Relaxed surfaces of Rb4NaLi3O4 (Cm)

Miller indices refer to the conventional cell with roughly a = 6.7 Å, b = 8.9 Å, c = 6.7 Å, beta = 91.8°. A slab's termination, or an adsorbate's site, needn't be the most stable one. Unless it was free, the lattice is the bulk crystal's, which may come from another functional.

A (010) slab (9 Li, 3 Na, 12 O and 12 Rb atoms), relaxed in r2SCAN+rVV10:
36
Lattice="6.6611 0 0 -0.1636 6.7252 0 0 0 28.2588" pbc="T T F"
Rb 0.058 0.135 8.064
Rb 3.156 3.322 8.055
Na 5.866 4.112 9.294
O 4.313 5.622 9.389
Li 4.168 0.753 9.517
Li 2.447 5.84 9.561
O 2.238 1.053 9.726
O 5.616 1.978 9.692
Li 0.897 2.392 9.755
O 1.321 4.326 9.76
Rb 3.454 3.273 11.258
Rb -0.129 6.559 11.311
Rb 0.042 3.231 12.501
Rb 3.194 6.711 12.466
Li 0.864 0.764 14.129
O 5.585 1.008 14.129
O 2.306 1.993 14.129
Li 4.261 2.359 14.129
Na 2.499 4.161 14.129
O 4.659 4.28 14.129
O 0.969 5.652 14.129
Li 5.762 5.791 14.129
Rb 0.042 3.231 15.758
Rb 3.194 6.711 15.793
Rb -0.129 6.559 16.947
Rb 3.454 3.273 17.001
O 2.238 1.053 18.533
Li 0.897 2.392 18.504
O 1.321 4.326 18.499
O 5.616 1.978 18.566
Li 4.168 0.753 18.742
Li 2.447 5.84 18.698
O 4.313 5.622 18.87
Na 5.866 4.112 18.965
Rb 0.058 0.135 20.195
Rb 3.156 3.322 20.203

A (010) slab (15 Li, 5 Na, 20 O and 20 Rb atoms), relaxed in r2SCAN+rVV10 with the first 16 atoms held:
60
Lattice="6.6611 0 0 -0.1636 6.7252 0 0 0 37.3043" pbc="T T F"
Rb -0.003 3.26 15.744
Rb 3.227 6.687 15.786
Rb 3.327 3.26 17.038
Rb -0.104 6.687 16.995
Li 4.196 0.767 18.652
O 2.252 1.033 18.652
O 5.618 2.003 18.652
Li 0.902 2.371 18.652
Na 5.818 4.166 18.652
O 1.312 4.299 18.652
O 4.287 5.65 18.652
Li 2.428 5.81 18.652
Rb 3.327 3.26 20.266
Rb -0.104 6.687 20.309
Rb 3.227 6.687 21.518
Rb -0.003 3.26 21.561
Rb 0.073 0.133 8.07
Rb 3.157 3.303 8.057
Na 5.881 4.1 9.267
O 4.327 5.612 9.391
Li 4.182 0.746 9.527
Li 2.459 5.834 9.56
O 2.251 1.046 9.732
O 5.632 1.97 9.697
Li 0.912 2.384 9.771
O 1.33 4.321 9.757
Rb 3.49 3.305 11.258
Rb -0.133 6.531 11.317
Rb 3.345 0.011 12.469
Rb 0.052 3.209 12.492
O 4.654 4.287 14.044
O 5.581 1.021 14.148
Li 4.246 2.368 14.136
Na 2.495 4.169 14.12
O 0.964 5.655 14.145
Li 5.76 5.798 14.125
Li 0.861 0.768 14.161
O 2.293 2.003 14.187
Li 0.861 0.768 23.144
O 2.293 2.003 23.117
O 5.581 1.021 23.157
Li 4.246 2.368 23.169
Na 2.495 4.169 23.184
O 0.964 5.655 23.159
Li 5.76 5.798 23.179
O 4.654 4.287 23.26
Rb 3.345 0.011 24.835
Rb 0.052 3.209 24.813
Rb 3.49 3.305 26.047
Rb -0.133 6.531 25.987
Li 0.912 2.384 27.533
O 1.33 4.321 27.547
O 2.251 1.046 27.572
O 5.632 1.97 27.607
Li 2.459 5.834 27.744
Li 4.182 0.746 27.778
O 4.327 5.612 27.913
Na 5.881 4.1 28.037
Rb 0.073 0.133 29.235
Rb 3.157 3.303 29.247
